Monoclinic Y3CuO6 from first principles

Y3CuO6 was modelled from La3CuO6 (P-1; itself a constructed crystal) by replacing La by Y.

We optimised the atoms and lattice with plane-wave r2SCAN in our DFT code, keeping the symmetry. We then ran the hybrid HSE06 (VASP) on the result. For comparison we relaxed it with PBEsol (our DFT code).

Computing times, on virtual CPUs of a shared AMD EPYC server
Method | k-points | One run
r2SCAN (our DFT code) | 7×5×4 | 36 s on 1 CPU
PBEsol (our DFT code) | 7×5×4 | 26 s on 1 CPU
MS-PBEl (VASP) | 7×5×4 | not given
r2SCAN+D3(BJ) (our DFT code) | 7×5×4 | 76 s on 1 CPU
HSE06 (VASP) | 4×3×2 | not given
DD-r2SCANH (our DFT code) | 4×3×2 | 52 s on 1 CPU
PBEsol+DMFT (w2dynamics) | 10×6×6 | not given
One run is the wall time to compute the 10-atom cell from scratch, at fixed geometry with those k-points, plus any analysis of its bands, orbitals and charges, which differs between methods. One run of DD-r2SCANH (our DFT code) leaves out the run for its permittivity. DMFT's k-points and times are for primitive cells, which can have fewer atoms, and one run covers its bands and all the iterations of its loop.

A machine-learned potential finds that this structure, once disturbed, distorts and gains at least 28 meV per atom.

Property | Method and value
Band gap (eV) | r2SCAN gives 1.10, HSE06 gives 2.18, PBEsol gives 0.79
Formation energy (eV/atom) | r2SCAN gives −3.060, PBEsol gives −2.861
Volume per atom (Å³) | r2SCAN gives 12.63, PBEsol gives 12.41
Mean static permittivity | r2SCAN gives 17.4
Harmonic-mean electron mass (m_e) | r2SCAN gives 1.525

In r2SCAN the gap is indirect; the valence edge is mainly O p; the conduction edge is mainly O p and Cu d. In VASP, PBEsol gives a band gap of 0.71 eV (while in our DFT code it gives 0.79 eV). Dynamical mean-field theory (PBEsol+DMFT in w2dynamics; U = 9.4 eV and J = 0.98 eV on Cu d; a static U of 8 eV on O p) describes the paramagnet at 600 K. Such results depend on U and J, and a gap is typically 0.6 eV off. The paramagnet is an insulator, whose states are 4% Cu d just below the gap and 33% just above. It has a gap of about 1.2 eV and no large unscreened d moment.

At 0 K, r2SCAN finds it unstable, with imaginary vibration at the zone centre (down to 113i cm⁻¹).

The crystal is monoclinic (P2/m). Its primitive cell in extended XYZ format, in Å:
10
Lattice="3.685 0.0035 -0.0259 -0.0046 5.3738 0.0759 -1.4967 -0.0915 6.3892" pbc="T T T"
O -0.005 4.032 2.209
O 2.188 1.253 4.23
O -0.002 1.281 2.17
O 2.186 4.005 4.269
O 1.839 4.016 0.044
O 1.841 1.361 0.006
Cu -0.748 -0.046 3.195
Y 0 0 0
Y 0.322 2.622 4.675
Y 1.862 2.664 1.764